Tetragonal Ba2AgCuO4 from first principles

Ba2AgCuO4 was modelled from Sr2AgCuO4 (C2/m; itself a constructed crystal) by replacing Sr by Ba.

Method
Structure relaxed by PBEsol in the program VASP. Relaxed separately: the machine-learned potential SevenNet-0.

Computing times, on virtual CPUs of a shared Intel Xeon server
Method | k-points | One run
PBEsol (VASP) | 6×6×10 | not given
HSE06 (VASP) | 4×4×6 | not given
SevenNet-0 | n/a | under 1 s on 1 CPU
PBEsol+DMFT (w2dynamics) | 10×6×6 | 8.5 min on 8 CPUs
One run is the wall time to compute the 8-atom cell from scratch, at fixed geometry with those k-points, plus any analysis of its bands, orbitals and charges, which differs between methods. DMFT's k-points and times are for primitive cells, which can have fewer atoms, and one run covers its bands and all the iterations of its loop.

The density of states is a broadened average over interpolated bands, and can be 20% or more from the value at the Fermi level itself.

Structure
The crystal is tetragonal (P4/mmm). Its primitive cell in POSCAR format:
Ba2AgCuO4
1.0
4.0968 -4.097 0.0386
4.0968 4.097 0.0386
-0.0348 0 3.6961
O Cu Ba Ag
4 1 2 1
Direct
0.7356 0.2644 0
0.2644 0.7356 0
0.2644 0.2644 0
0.7356 0.7356 0
0.5 0.5 0
0 0.5 0.5
0.5 0 0.5
0 0 0

Properties
Property | PBEsol | SevenNet-0
Formation energy (eV/atom) | −1.638 | −1.569
Volume per atom (Å³) | 15.51 | 16.69
Bulk modulus (GPa) | 104 | 76
Density of states within 0.4 eV of E_F (states/eV per atom) | 0.31 | n/a
Shear modulus (GPa) | 54 | 19
Debye temperature from elasticity (K) | 373 | 229

It has no band gap in PBEsol, and the states at the Fermi level are mainly O p, Cu d and Ag d. Dynamical mean-field theory (PBEsol+DMFT in w2dynamics; U = 9.4 eV and J = 0.98 eV on Cu d; a static U of 8 eV on O p) describes the paramagnet at 600 K. Such results depend on U and J, and some true Mott insulators stay metals. The paramagnet is a Fermi liquid. It has a mass enhancement of 1.0 and no large unscreened d moment.

Stability
At 0 K, local-orbital LDA in the program SIESTA finds no imaginary vibration at the zone centre.